Relaxed structures from a DFT study of an adlayer of atomic H on Ni/Si-terminated NiSi(010) (axes b < a < c)

They can include metastable forms and reference structures, such as a clean host or a free molecule. Learned potentials proposed many of the starting structures, and made any amorphous part.

A slab (H20Ni40Si40), relaxed in rev-vdW-DF2 with the first 32 atoms held:
100
Lattice="11.2008 0 0 -5.6004 10.3126 0 0 0 22.5" pbc="T T F"
Ni 1.742 0.04 6
Ni 7.342 0.04 6
Si -0.473 0.931 6
Si 5.128 0.931 6
Ni 1.058 2.618 6
Ni 6.659 2.618 6
Si 3.273 3.509 6
Si 8.873 3.509 6
Ni 1.742 5.196 6
Ni 7.343 5.196 6
Si -0.473 6.087 6
Si 5.128 6.087 6
Ni 1.058 7.774 6
Ni 6.659 7.774 6
Si -2.328 8.666 6
Si 3.273 8.666 6
Si 2.328 1.647 7.682
Si 7.928 1.647 7.682
Ni -1.058 2.538 7.682
Ni 4.542 2.538 7.682
Si 0.473 4.225 7.682
Si 6.073 4.225 7.682
Ni -1.742 5.117 7.682
Ni 3.858 5.117 7.682
Si -3.273 6.803 7.682
Si 2.328 6.803 7.682
Ni -1.058 7.695 7.682
Ni 4.542 7.695 7.682
Si 0.473 9.382 7.682
Si 6.073 9.382 7.682
Ni -1.742 10.273 7.682
Ni 3.858 10.273 7.682
Ni 1.754 0.049 9.34
Si -0.48 0.95 9.347
Si 5.128 0.917 9.341
Si 3.269 3.518 9.343
Si -2.319 8.67 9.334
Ni 7.333 0.034 9.374
Ni 1.056 2.628 9.404
Ni 6.659 2.614 9.365
Si 8.887 3.53 9.358
Ni 1.729 5.21 9.399
Ni 7.349 5.211 9.366
Si -0.494 6.102 9.359
Si 5.114 6.116 9.351
Ni 1.063 7.794 9.384
Ni 6.657 7.801 9.393
Si 3.281 8.675 9.35
Si 5.998 4.245 10.937
Si 2.396 1.628 11.01
Si 7.977 1.638 10.974
Ni 4.546 2.507 11.023
Si 0.379 4.262 11.003
Si -3.213 6.843 10.973
Si 2.414 6.855 10.99
Si 6.043 9.457 10.997
Ni -1.764 10.219 11.042
Ni -1.07 2.542 11.082
Ni -1.754 5.125 11.132
Ni 3.859 5.114 11.066
Ni -1.05 7.663 11.056
Ni 4.544 7.709 11.069
Si 0.432 9.411 11.095
Ni 3.863 10.249 11.054
Ni 1.112 2.659 12.525
Ni 6.676 2.692 12.508
Ni 1.725 5.199 12.518
Ni 7.222 5.213 12.609
Ni 1.186 7.789 12.601
Ni 6.702 7.774 12.56
Ni 1.64 0.048 12.742
Ni 7.249 0.195 12.677
Si -0.484 0.992 12.697
Si 5.107 0.996 12.679
Si 8.806 3.39 12.749
Si 3.272 3.512 12.674
H 5.097 7.7 12.699
Si -2.387 8.735 12.747
H -2.359 5.124 12.752
Si 5.106 5.979 12.756
Si -0.333 6.229 12.832
Si 3.161 8.931 12.887
H 1.921 6.629 13.446
H 1.212 4.029 13.545
H 1.459 1.433 13.612
H 6.991 1.507 13.613
H 6.726 3.992 13.596
H 7.174 6.566 13.596
H -4.641 9.121 13.566
H 0.183 7.769 13.779
H -2.888 10.228 13.814
H 4.507 0.85 14.043
H -1.765 8.347 14.049
H 2.449 10.171 13.962
H 10.126 0.853 14.068
H 9.352 3.326 14.138
H 3.846 3.371 14.052
H -0.972 5.848 14.129
H 4.542 5.959 14.138
H 3.971 8.565 14.088

A slab (H20Ni40Si40), relaxed in rev-vdW-DF2 with the first 32 atoms held:
100
Lattice="11.2008 0 0 -5.6004 10.3126 0 0 0 22.5" pbc="T T F"
Ni 1.742 0.04 6
Ni 7.342 0.04 6
Si -0.473 0.931 6
Si 5.128 0.931 6
Ni 1.058 2.618 6
Ni 6.659 2.618 6
Si 3.273 3.509 6
Si 8.873 3.509 6
Ni 1.742 5.196 6
Ni 7.343 5.196 6
Si -0.473 6.087 6
Si 5.128 6.087 6
Ni 1.058 7.774 6
Ni 6.659 7.774 6
Si -2.328 8.666 6
Si 3.273 8.666 6
Si 2.328 1.647 7.682
Si 7.928 1.647 7.682
Ni -1.058 2.538 7.682
Ni 4.542 2.538 7.682
Si 0.473 4.225 7.682
Si 6.073 4.225 7.682
Ni -1.742 5.117 7.682
Ni 3.858 5.117 7.682
Si -3.273 6.803 7.682
Si 2.328 6.803 7.682
Ni -1.058 7.695 7.682
Ni 4.542 7.695 7.682
Si 0.473 9.382 7.682
Si 6.073 9.382 7.682
Ni -1.742 10.273 7.682
Ni 3.858 10.273 7.682
Si 3.286 3.516 9.334
Si 5.125 6.102 9.349
Ni 1.737 0.039 9.396
Ni 7.338 0.057 9.384
Si 5.111 0.939 9.35
Si -0.499 0.95 9.354
Ni 1.058 2.622 9.36
Ni 6.66 2.64 9.374
Si 8.89 3.54 9.352
Ni 1.744 5.202 9.363
Ni 7.342 5.21 9.357
Si -0.494 6.115 9.359
Ni 1.046 7.791 9.383
Ni 6.672 7.784 9.415
Si -2.305 8.666 9.375
Si 3.28 8.689 9.356
Si 2.409 1.694 10.967
Si 7.988 1.716 10.978
Ni 4.576 2.513 11.045
Si 0.433 4.236 10.98
Si 6.032 4.276 11.024
Ni 3.852 5.1 11.042
Si -3.246 6.766 11.047
Si 2.378 6.813 10.967
Si 0.426 9.42 11.006
Si 5.982 9.425 11.006
Ni -1.05 2.548 11.068
Ni -1.734 5.108 11.101
Ni 4.521 7.697 11.072
Ni -1.752 10.244 11.114
Ni 3.843 10.296 11.109
Ni -1.061 7.687 11.157
Ni 6.615 7.789 12.546
Ni 1.654 0.084 12.605
Ni 7.283 0.058 12.616
Ni 1.191 2.69 12.564
Ni 6.739 2.676 12.559
Ni 1.726 5.214 12.566
Ni 1.17 7.784 12.636
Si 5.219 1.041 12.727
Si -0.385 1.094 12.731
Si 3.33 3.551 12.697
Si 5.027 6.126 12.723
H 8.889 0.014 12.753
Si 8.831 3.622 12.797
Ni 7.171 5.209 12.809
Si -0.385 5.955 12.772
H -0.436 7.713 12.783
Si -2.511 8.573 12.765
Si 3.276 8.576 12.767
H -2.348 10.307 12.779
H 1.552 1.459 13.611
H 7.121 1.456 13.608
H 1.273 4.021 13.606
H 6.433 3.971 13.591
H 1.61 6.554 13.623
H 1.221 9.132 13.636
H -4.436 9.16 13.593
H 6.978 6.594 13.663
H 8.255 5.078 13.877
H 4.61 0.805 14.077
H 10.22 0.85 14.085
H -1.682 3.28 14.082
H 3.915 3.405 14.069
H 4.4 6.04 14.082
H -1.92 8.442 14.132
H 3.857 8.571 14.142
H -0.953 5.906 14.153

A slab (H20Ni40Si40), relaxed in rev-vdW-DF2 with the first 32 atoms held:
100
Lattice="11.2008 0 0 -5.6004 10.3126 0 0 0 22.5" pbc="T T F"
Ni 1.742 0.04 6
Ni 7.342 0.04 6
Si -0.473 0.931 6
Si 5.128 0.931 6
Ni 1.058 2.618 6
Ni 6.659 2.618 6
Si 3.273 3.509 6
Si 8.873 3.509 6
Ni 1.742 5.196 6
Ni 7.343 5.196 6
Si -0.473 6.087 6
Si 5.128 6.087 6
Ni 1.058 7.774 6
Ni 6.659 7.774 6
Si -2.328 8.666 6
Si 3.273 8.666 6
Si 2.328 1.647 7.682
Si 7.928 1.647 7.682
Ni -1.058 2.538 7.682
Ni 4.542 2.538 7.682
Si 0.473 4.225 7.682
Si 6.073 4.225 7.682
Ni -1.742 5.117 7.682
Ni 3.858 5.117 7.682
Si -3.273 6.803 7.682
Si 2.328 6.803 7.682
Ni -1.058 7.695 7.682
Ni 4.542 7.695 7.682
Si 0.473 9.382 7.682
Si 6.073 9.382 7.682
Ni -1.742 10.273 7.682
Ni 3.858 10.273 7.682
Si 8.884 3.522 9.344
Si -0.481 6.105 9.343
Ni 1.735 0.039 9.384
Ni 7.334 0.054 9.395
Si -0.495 0.946 9.351
Si 5.111 0.949 9.357
Ni 1.057 2.628 9.359
Ni 6.658 2.641 9.386
Si 3.295 3.525 9.354
Ni 1.748 5.202 9.389
Ni 7.332 5.203 9.357
Si 5.116 6.103 9.354
Ni 1.052 7.795 9.363
Ni 6.662 7.783 9.402
Si -2.31 8.673 9.364
Si 3.288 8.691 9.355
Si 2.39 1.682 10.953
Si 7.994 1.704 10.982
Si 0.409 4.237 10.999
Si 6.05 4.282 11.048
Si -3.209 6.783 11
Si 2.366 6.842 10.962
Si 0.414 9.403 11.025
Si 6.003 9.417 11.014
Ni -1.044 2.522 11.07
Ni 4.568 2.543 11.088
Ni -1.749 5.082 11.053
Ni 3.867 5.123 11.099
Ni -1.04 7.68 11.089
Ni 4.541 7.691 11.091
Ni -1.74 10.269 11.104
Ni 3.853 10.278 11.111
Ni 1.681 0.054 12.614
Ni 7.282 0.057 12.624
Ni 1.167 2.666 12.571
Ni 6.764 2.677 12.573
Ni 1.661 5.208 12.603
Ni 1.123 7.794 12.587
Ni 6.748 7.836 12.555
Si -0.374 1.046 12.735
Si 5.234 1.043 12.73
H 3.277 5.138 12.726
Si -0.443 6.119 12.699
Si 5.203 6.208 12.731
H -2.306 10.289 12.743
Si 3.275 3.401 12.76
Si 8.883 3.592 12.788
Ni 7.272 5.212 12.777
Si -2.331 8.546 12.761
Si 3.237 8.548 12.773
H 3.288 10.286 12.761
H 1.515 1.439 13.62
H 7.156 1.454 13.617
H 1.143 3.994 13.605
H 6.527 4.013 13.594
H 1.501 6.57 13.621
H 1.195 9.146 13.623
H -4.441 9.155 13.617
H 7.052 6.605 13.651
H 8.357 5.067 13.835
H 4.618 0.823 14.079
H 10.223 0.806 14.085
H -1.642 3.259 14.08
H 3.858 3.394 14.137
H -1.018 5.947 14.071
H 4.56 6.016 14.071
H -1.756 8.521 14.14
H 3.832 8.511 14.143

A slab (H24Ni40Si40), relaxed in rev-vdW-DF2 with the first 32 atoms held:
104
Lattice="11.2008 0 0 -5.6004 10.3126 0 0 0 22.5" pbc="T T F"
Ni 1.742 0.04 6
Ni 7.342 0.04 6
Si -0.473 0.931 6
Si 5.128 0.931 6
Ni 1.058 2.618 6
Ni 6.659 2.618 6
Si 3.273 3.509 6
Si 8.873 3.509 6
Ni 1.742 5.196 6
Ni 7.343 5.196 6
Si -0.473 6.087 6
Si 5.128 6.087 6
Ni 1.058 7.774 6
Ni 6.659 7.774 6
Si -2.328 8.666 6
Si 3.273 8.666 6
Si 2.328 1.647 7.682
Si 7.928 1.647 7.682
Ni -1.058 2.538 7.682
Ni 4.542 2.538 7.682
Si 0.473 4.225 7.682
Si 6.073 4.225 7.682
Ni -1.742 5.117 7.682
Ni 3.858 5.117 7.682
Si -3.273 6.803 7.682
Si 2.328 6.803 7.682
Ni -1.058 7.695 7.682
Ni 4.542 7.695 7.682
Si 0.473 9.382 7.682
Si 6.073 9.382 7.682
Ni -1.742 10.273 7.682
Ni 3.858 10.273 7.682
Si -0.462 0.945 9.331
Si 5.138 0.945 9.331
Si -2.335 8.645 9.335
Si 3.265 8.645 9.335
Ni 1.749 0.026 9.37
Ni 7.349 0.027 9.37
Ni 1.059 2.636 9.381
Ni 6.659 2.637 9.381
Si 3.288 3.551 9.355
Si 8.888 3.551 9.355
Ni 1.722 5.224 9.402
Ni 7.323 5.224 9.402
Si -0.51 6.106 9.383
Si 5.091 6.106 9.383
Ni 1.054 7.785 9.35
Ni 6.655 7.785 9.35
Si 2.419 1.653 10.94
Si 8.019 1.654 10.941
Si 0.382 4.285 10.992
Si 5.983 4.286 10.992
Ni -1.088 7.704 11.025
Ni 4.513 7.704 11.025
Si 0.425 9.368 11.007
Si 6.025 9.368 11.007
Ni -1.739 10.238 11.02
Ni 3.861 10.239 11.02
Ni -1.036 2.529 11.058
Ni 4.565 2.53 11.058
Ni -1.75 5.11 11.074
Ni 3.851 5.11 11.073
Si -3.257 6.873 11.063
Si 2.343 6.873 11.062
H -0.42 7.077 12.337
H 5.181 7.077 12.336
Ni 1.133 2.655 12.472
Ni 6.734 2.655 12.473
Ni 1.797 5.152 12.528
Ni 7.397 5.153 12.53
Ni 1.707 0.06 12.622
Ni 7.306 0.059 12.622
Si -0.426 0.98 12.639
Si 5.174 0.98 12.638
Si 3.303 3.428 12.732
Si 8.904 3.429 12.732
Ni 1.046 7.762 12.725
Ni 6.646 7.762 12.725
H -2.133 5.198 12.789
H 3.466 5.199 12.788
Si -2.381 8.676 12.764
Si 3.219 8.677 12.764
H -4.772 9.279 13.386
H 0.827 9.28 13.386
H 1.492 1.433 13.535
H 7.094 1.433 13.536
H 1.147 4.113 13.525
H 6.749 4.113 13.527
H -2.846 10.165 13.723
H 2.753 10.164 13.724
H 4.6 0.788 14.008
H 10.2 0.788 14.008
H -1.708 8.306 14.047
H 3.893 8.303 14.044
H 3.807 3.26 14.13
H 9.407 3.259 14.131
H 0.646 7.708 14.326
H 6.246 7.709 14.325
Si 0.888 6.103 14.377
Si 6.484 6.104 14.377
H -0.477 5.644 14.779
H 5.116 5.649 14.774
H 1.796 5.992 15.562
H 7.387 5.992 15.565

A slab (H24Ni40Si40), relaxed in rev-vdW-DF2 with the first 32 atoms held:
104
Lattice="11.2008 0 0 -5.6004 10.3126 0 0 0 22.5" pbc="T T F"
Ni 1.742 0.04 6
Ni 7.342 0.04 6
Si -0.473 0.931 6
Si 5.128 0.931 6
Ni 1.058 2.618 6
Ni 6.659 2.618 6
Si 3.273 3.509 6
Si 8.873 3.509 6
Ni 1.742 5.196 6
Ni 7.343 5.196 6
Si -0.473 6.087 6
Si 5.128 6.087 6
Ni 1.058 7.774 6
Ni 6.659 7.774 6
Si -2.328 8.666 6
Si 3.273 8.666 6
Si 2.328 1.647 7.682
Si 7.928 1.647 7.682
Ni -1.058 2.538 7.682
Ni 4.542 2.538 7.682
Si 0.473 4.225 7.682
Si 6.073 4.225 7.682
Ni -1.742 5.117 7.682
Ni 3.858 5.117 7.682
Si -3.273 6.803 7.682
Si 2.328 6.803 7.682
Ni -1.058 7.695 7.682
Ni 4.542 7.695 7.682
Si 0.473 9.382 7.682
Si 6.073 9.382 7.682
Ni -1.742 10.273 7.682
Ni 3.858 10.273 7.682
Si -0.466 0.947 9.341
Si 5.129 0.952 9.335
Ni 6.655 2.647 9.35
Ni 1.051 7.777 9.338
Si -2.34 8.646 9.336
Si 3.275 8.657 9.348
Ni 1.741 0.029 9.367
Ni 7.354 0.032 9.423
Ni 1.064 2.637 9.386
Si 3.3 3.545 9.359
Si 8.902 3.568 9.355
Ni 1.726 5.211 9.383
Ni 7.326 5.227 9.401
Si -0.512 6.099 9.382
Si 5.095 6.101 9.39
Ni 6.649 7.785 9.362
Si 2.424 1.656 10.945
Si 8.022 1.719 10.907
Si 0.403 4.299 11.005
Si 6.003 4.27 11.004
Si 2.332 6.838 11.025
Ni -1.097 7.687 11.026
Ni 4.518 7.707 11.045
Si 0.386 9.339 10.98
Si 6.042 9.377 11.023
Ni -1.754 10.233 11.024
Ni -1.021 2.543 11.076
Ni 4.582 2.523 11.074
Ni -1.742 5.118 11.089
Ni 3.86 5.098 11.075
Si -3.274 6.869 11.078
Ni 3.888 10.277 11.071
H -0.395 7.046 12.309
H 5.161 7.102 12.379
Ni 7.305 0.055 12.47
Ni 6.758 2.636 12.513
Ni 1.176 2.685 12.492
Si 5.199 0.953 12.637
Ni 7.399 5.147 12.551
Ni 1.819 5.161 12.56
Ni 1.727 0.068 12.651
Si -0.357 1.04 12.679
Si 3.339 3.438 12.75
Ni 1.061 7.76 12.734
Si 3.214 8.507 12.735
H 3.294 10.252 12.717
Si 8.914 3.436 12.753
H -2.139 5.208 12.804
H 3.488 5.207 12.799
Ni 6.641 7.776 12.751
Si -2.38 8.67 12.769
H -4.766 9.304 13.415
H 7.186 1.395 13.514
H 1.13 9.26 13.471
H 1.531 1.455 13.557
H 1.168 4.135 13.565
H 6.751 4.123 13.555
H -2.828 10.152 13.751
H 4.661 0.734 14.018
H 10.237 0.826 14.033
H -1.695 8.283 14.041
H -1.767 3.273 14.147
H 3.853 3.272 14.146
H 3.825 8.446 14.098
H 0.57 7.696 14.313
Si 0.874 6.101 14.394
Si 6.51 6.112 14.402
H 6.259 7.717 14.351
H -0.486 5.62 14.784
H 5.151 5.658 14.83
H 1.762 6.038 15.597
H 7.433 6.017 15.577

A slab (H24Ni40Si40), relaxed in rev-vdW-DF2 with the first 32 atoms held:
104
Lattice="11.2008 0 0 -5.6004 10.3126 0 0 0 22.5" pbc="T T F"
Ni 1.742 0.04 6
Ni 7.342 0.04 6
Si -0.473 0.931 6
Si 5.128 0.931 6
Ni 1.058 2.618 6
Ni 6.659 2.618 6
Si 3.273 3.509 6
Si 8.873 3.509 6
Ni 1.742 5.196 6
Ni 7.343 5.196 6
Si -0.473 6.087 6
Si 5.128 6.087 6
Ni 1.058 7.774 6
Ni 6.659 7.774 6
Si -2.328 8.666 6
Si 3.273 8.666 6
Si 2.328 1.647 7.682
Si 7.928 1.647 7.682
Ni -1.058 2.538 7.682
Ni 4.542 2.538 7.682
Si 0.473 4.225 7.682
Si 6.073 4.225 7.682
Ni -1.742 5.117 7.682
Ni 3.858 5.117 7.682
Si -3.273 6.803 7.682
Si 2.328 6.803 7.682
Ni -1.058 7.695 7.682
Ni 4.542 7.695 7.682
Si 0.473 9.382 7.682
Si 6.073 9.382 7.682
Ni -1.742 10.273 7.682
Ni 3.858 10.273 7.682
Si -0.474 0.957 9.329
Si 3.273 8.68 9.318
Ni 1.771 0.045 9.377
Ni 7.338 0.031 9.358
Si 5.106 0.958 9.359
Ni 1.057 2.649 9.356
Ni 6.644 2.655 9.389
Si 3.305 3.547 9.355
Si 8.89 3.549 9.37
Ni 1.718 5.207 9.36
Ni 7.348 5.224 9.391
Si -0.549 6.112 9.392
Si 5.122 6.081 9.39
Ni 1.032 7.76 9.367
Ni 6.684 7.758 9.422
Si -2.319 8.641 9.374
Si 7.996 1.646 10.902
Si 2.396 1.733 10.948
Si 2.394 6.807 10.939
Si 6.016 9.437 10.933
Si 0.443 4.26 11.002
Ni 4.539 7.714 10.991
Si 0.42 9.374 10.951
Ni -1.025 2.533 11.074
Ni 4.581 2.524 11.128
Si 6.064 4.281 11.063
Ni 3.866 5.072 11.075
Ni -1.754 10.264 11.123
Ni 3.869 10.253 11.062
Ni -1.744 5.136 11.169
Ni -1.126 7.694 11.182
Si -3.414 6.766 11.261
H 5.131 7.128 12.441
Ni 1.652 0.186 12.562
Ni 6.809 2.473 12.626
Ni 1.143 2.709 12.581
Ni 1.763 5.249 12.642
Ni 1.138 7.78 12.609
Ni 1.742 10.278 12.584
Si 5.279 0.782 12.745
Si -0.4 1.05 12.705
Si 3.259 8.503 12.687
H 3.344 10.251 12.727
H 3.217 0.037 12.806
H 5.23 2.521 12.799
Si 8.936 3.225 12.815
Si 3.232 3.48 12.765
Ni 7.34 4.907 12.787
H -2.259 4.975 12.768
H 3.423 5.231 12.773
Si -0.334 6.028 12.78
H -0.453 7.795 12.812
Ni 6.443 8.114 12.765
Si -2.574 8.614 12.753
H 1.589 1.519 13.62
H 1.264 9.091 13.642
H -4.643 9.585 13.64
H 7.258 1.271 13.651
H 6.716 3.612 13.707
H 1.285 4.038 13.66
H 1.56 6.574 13.67
Si 6.035 6.226 13.879
H 4.701 0.641 14.116
H 10.199 0.825 14.059
H 3.827 3.325 14.129
H -0.919 5.903 14.15
H 3.824 8.372 14.062
H -2.009 8.466 14.134
H -1.696 3.205 14.199
H 7.402 5.513 14.38
H 6.431 7.681 14.396
H 4.836 5.833 14.67

A slab (H24Ni40Si40), relaxed in rev-vdW-DF2 with the first 32 atoms held:
104
Lattice="11.2008 0 0 -5.6004 10.3126 0 0 0 22.5" pbc="T T F"
Ni 1.742 0.04 6
Ni 7.342 0.04 6
Si -0.473 0.931 6
Si 5.128 0.931 6
Ni 1.058 2.618 6
Ni 6.659 2.618 6
Si 3.273 3.509 6
Si 8.873 3.509 6
Ni 1.742 5.196 6
Ni 7.343 5.196 6
Si -0.473 6.087 6
Si 5.128 6.087 6
Ni 1.058 7.774 6
Ni 6.659 7.774 6
Si -2.328 8.666 6
Si 3.273 8.666 6
Si 2.328 1.647 7.682
Si 7.928 1.647 7.682
Ni -1.058 2.538 7.682
Ni 4.542 2.538 7.682
Si 0.473 4.225 7.682
Si 6.073 4.225 7.682
Ni -1.742 5.117 7.682
Ni 3.858 5.117 7.682
Si -3.273 6.803 7.682
Si 2.328 6.803 7.682
Ni -1.058 7.695 7.682
Ni 4.542 7.695 7.682
Si 0.473 9.382 7.682
Si 6.073 9.382 7.682
Ni -1.742 10.273 7.682
Ni 3.858 10.273 7.682
Si -0.472 0.954 9.341
Si 5.128 0.954 9.342
Si -2.331 8.658 9.348
Si 3.27 8.658 9.348
Ni 1.744 0.033 9.412
Ni 7.345 0.033 9.412
Ni 1.059 2.647 9.356
Ni 6.66 2.647 9.356
Si 3.313 3.561 9.359
Si 8.914 3.561 9.359
Ni 1.729 5.214 9.383
Ni 7.33 5.214 9.384
Si -0.506 6.095 9.387
Si 5.094 6.094 9.387
Ni 1.047 7.779 9.352
Ni 6.647 7.779 9.351
Si 2.425 1.716 10.912
Si 8.025 1.716 10.912
Si 0.424 4.28 11.017
Si 6.024 4.28 11.017
Si -3.283 6.833 11.04
Si 2.317 6.833 11.04
Ni -1.091 7.692 11.046
Ni 4.51 7.692 11.046
Si 0.404 9.351 11.003
Si 6.005 9.351 11.003
Ni -1.004 2.533 11.091
Ni 4.596 2.534 11.091
Ni -1.731 5.104 11.089
Ni 3.869 5.104 11.089
Ni -1.727 10.272 11.066
Ni 3.874 10.272 11.066
H 5.198 7.046 12.33
H -0.404 7.05 12.333
Ni 1.73 0.057 12.506
Ni 7.33 0.057 12.506
Ni 1.202 2.665 12.534
Ni 6.802 2.664 12.534
Ni 1.82 5.156 12.582
Ni 7.42 5.156 12.581
Si -0.328 1.007 12.672
Si 5.273 1.007 12.672
Si -2.39 8.499 12.74
Si 3.211 8.5 12.741
H -2.288 10.243 12.74
H 3.312 10.243 12.739
Si 3.354 3.445 12.769
Si 8.955 3.445 12.769
H -2.112 5.213 12.815
H 3.488 5.215 12.815
Ni 1.053 7.766 12.76
Ni 6.652 7.766 12.76
H 1.622 1.414 13.54
H 7.222 1.414 13.54
H -4.407 9.257 13.523
H 1.19 9.258 13.522
H 1.189 4.141 13.603
H 6.792 4.138 13.603
H 4.702 0.758 14.037
H 10.302 0.758 14.036
H -1.765 8.413 14.095
H 3.837 8.413 14.095
H -1.72 3.289 14.162
H 3.881 3.288 14.161
H 0.551 7.692 14.332
H 6.149 7.692 14.331
Si 0.881 6.101 14.417
Si 6.475 6.1 14.415
H -0.474 5.614 14.817
H 5.117 5.613 14.808
H 1.774 6.055 15.618
H 7.363 6.051 15.619

A slab (H27Ni40Si40), relaxed in rev-vdW-DF2 with the first 32 atoms held:
107
Lattice="11.2008 0 0 -5.6004 10.3126 0 0 0 22.5" pbc="T T F"
Ni 1.742 0.04 6
Ni 7.342 0.04 6
Si -0.473 0.931 6
Si 5.128 0.931 6
Ni 1.058 2.618 6
Ni 6.659 2.618 6
Si 3.273 3.509 6
Si 8.873 3.509 6
Ni 1.742 5.196 6
Ni 7.343 5.196 6
Si -0.473 6.087 6
Si 5.128 6.087 6
Ni 1.058 7.774 6
Ni 6.659 7.774 6
Si -2.328 8.666 6
Si 3.273 8.666 6
Si 2.328 1.647 7.682
Si 7.928 1.647 7.682
Ni -1.058 2.538 7.682
Ni 4.542 2.538 7.682
Si 0.473 4.225 7.682
Si 6.073 4.225 7.682
Ni -1.742 5.117 7.682
Ni 3.858 5.117 7.682
Si -3.273 6.803 7.682
Si 2.328 6.803 7.682
Ni -1.058 7.695 7.682
Ni 4.542 7.695 7.682
Si 0.473 9.382 7.682
Si 6.073 9.382 7.682
Ni -1.742 10.273 7.682
Ni 3.858 10.273 7.682
Si -0.483 0.947 9.35
Ni 1.042 2.628 9.319
Ni 6.638 2.641 9.329
Si 3.294 3.53 9.349
Ni 1.042 7.783 9.334
Ni 6.65 7.777 9.319
Si 3.279 8.693 9.344
Ni 1.758 0.041 9.42
Ni 7.344 0.048 9.399
Si 5.126 0.943 9.368
Si 8.898 3.54 9.368
Ni 1.733 5.202 9.377
Ni 7.347 5.21 9.443
Si -0.49 6.101 9.38
Si 5.112 6.09 9.377
Si -2.296 8.668 9.382
Si 2.384 1.731 10.938
Si 6.001 9.349 10.948
Si 7.926 1.725 10.967
Si 0.475 4.182 10.995
Si 5.983 4.224 10.996
Ni 3.822 5.092 11.049
Si -3.264 6.881 11.009
Si 2.347 6.866 10.978
Ni 4.535 7.691 11.022
Si 0.461 9.339 11.007
Ni -1.031 2.513 11.092
Ni 4.571 2.5 11.11
Ni -1.672 5.134 11.117
Ni -1.035 7.666 11.148
Ni -1.694 10.279 11.093
Ni 3.871 10.305 11.102
H 5.216 7.098 12.345
Ni 1.69 0.052 12.449
Ni 7.353 5.189 12.47
Ni 7.24 0.094 12.642
Ni 1.687 5.238 12.606
H 3.304 0.003 12.683
H 8.91 0.042 12.662
Ni 6.831 2.68 12.743
H -2.238 5.22 12.732
H 3.476 5.277 12.68
Ni 6.7 7.789 12.74
Si 3.376 8.611 12.744
Si -0.341 1.117 12.835
Ni 1.308 2.603 12.761
Si 8.946 3.458 12.755
Si 3.404 3.558 12.804
Ni 1.288 7.811 12.799
Si -2.363 8.585 12.784
Si 5.102 1.262 12.992
Si -0.466 6.429 13.041
H 1.912 1.279 13.527
H 7.692 1.539 13.48
H 6.752 4.185 13.545
H 2.134 6.636 13.488
H -4.523 9.316 13.467
H 0.315 10.278 13.545
H 0.35 5.127 13.552
H 1.781 3.829 13.67
H 1.759 9.077 13.692
H 0.249 2.513 13.885
H 5.877 2.494 13.98
H 0.299 7.657 14.011
H 10.235 0.715 14.133
H -1.662 3.504 14.134
H 4.075 3.629 14.133
H 4.072 8.638 14.059
H 4.159 1.17 14.154
H -1.408 6.329 14.204
H -1.77 8.7 14.159
H 6.258 7.719 14.334
Si 6.554 6.124 14.385
H 5.209 5.653 14.838
H 7.499 6.027 15.543

A slab (H27Ni40Si40), relaxed in rev-vdW-DF2 with the first 32 atoms held:
107
Lattice="11.2008 0 0 -5.6004 10.3126 0 0 0 22.5" pbc="T T F"
Ni 1.742 0.04 6
Ni 7.342 0.04 6
Si -0.473 0.931 6
Si 5.128 0.931 6
Ni 1.058 2.618 6
Ni 6.659 2.618 6
Si 3.273 3.509 6
Si 8.873 3.509 6
Ni 1.742 5.196 6
Ni 7.343 5.196 6
Si -0.473 6.087 6
Si 5.128 6.087 6
Ni 1.058 7.774 6
Ni 6.659 7.774 6
Si -2.328 8.666 6
Si 3.273 8.666 6
Si 2.328 1.647 7.682
Si 7.928 1.647 7.682
Ni -1.058 2.538 7.682
Ni 4.542 2.538 7.682
Si 0.473 4.225 7.682
Si 6.073 4.225 7.682
Ni -1.742 5.117 7.682
Ni 3.858 5.117 7.682
Si -3.273 6.803 7.682
Si 2.328 6.803 7.682
Ni -1.058 7.695 7.682
Ni 4.542 7.695 7.682
Si 0.473 9.382 7.682
Si 6.073 9.382 7.682
Ni -1.742 10.273 7.682
Ni 3.858 10.273 7.682
Si 5.113 0.919 9.349
Si -0.443 0.96 9.322
Ni 6.606 2.621 9.32
Ni 1.069 2.652 9.326
Si 8.842 3.532 9.319
Si -2.35 8.666 9.307
Ni 7.333 0.007 9.422
Ni 1.763 0.065 9.388
Si 3.311 3.551 9.366
Ni 1.762 5.236 9.396
Ni 7.299 5.202 9.4
Si -0.462 6.1 9.368
Si 5.094 6.126 9.396
Ni 1.097 7.766 9.403
Ni 6.635 7.798 9.373
Si 3.329 8.655 9.401
Si 7.941 1.713 10.918
Ni -1.153 7.667 10.932
Ni 9.505 0.011 10.986
Si 2.386 1.75 10.963
Ni -1.065 2.545 11.024
Si 0.474 4.186 10.968
Si 6.006 4.19 11.027
Ni -1.725 5.083 10.977
Si -3.293 6.855 11.008
Si 0.384 9.298 10.992
Si 6.042 9.42 10.992
Ni 4.6 2.471 11.096
Ni 3.863 5.138 11.069
Si 2.36 6.96 11.15
Ni -1.768 10.234 11.06
Ni 4.609 7.677 11.185
H 0.139 5.35 12.289
Ni 7.422 5.144 12.417
Ni 1.779 10.279 12.462
Ni 1.695 0.272 12.595
Si 5.268 0.854 12.635
H 3.429 5.191 12.64
Ni 1.707 5.27 12.645
H -0.916 7.325 12.601
H 8.966 0.038 12.671
Ni 6.81 2.553 12.699
Si 8.912 3.443 12.724
H -2.19 5.23 12.678
Si -3.022 8.467 12.748
H -2.34 10.088 12.689
Si -0.358 1.32 12.811
Ni 1.37 2.728 12.836
Si 3.469 3.483 12.765
Si 3.668 8.713 12.966
Si 5.687 6.435 13.057
Ni 5.938 8.687 13.277
H 7.5 1.276 13.474
Ni 1.82 7.722 13.518
H 1.167 9.254 13.495
H 2.148 1.523 13.59
Si -0.014 6.545 13.575
H 1.502 4.022 13.758
H 7.038 5.597 13.839
H 0.269 2.627 13.904
H 2.281 6.196 13.873
H 4.719 0.603 14.013
H 10.027 1.055 14.031
H -2.298 8.144 14.019
H -4.387 9.852 13.978
H -1.641 3.439 14.079
H 4.063 3.565 14.131
H 4.723 5.87 14.055
H 4.685 9.278 14.11
H 6.503 3.402 14.155
H 6.056 2.727 14.252
H 6.291 7.547 14.276
H 3.004 8.036 14.457
H -0.837 5.787 14.556
H 0.648 7.675 14.624
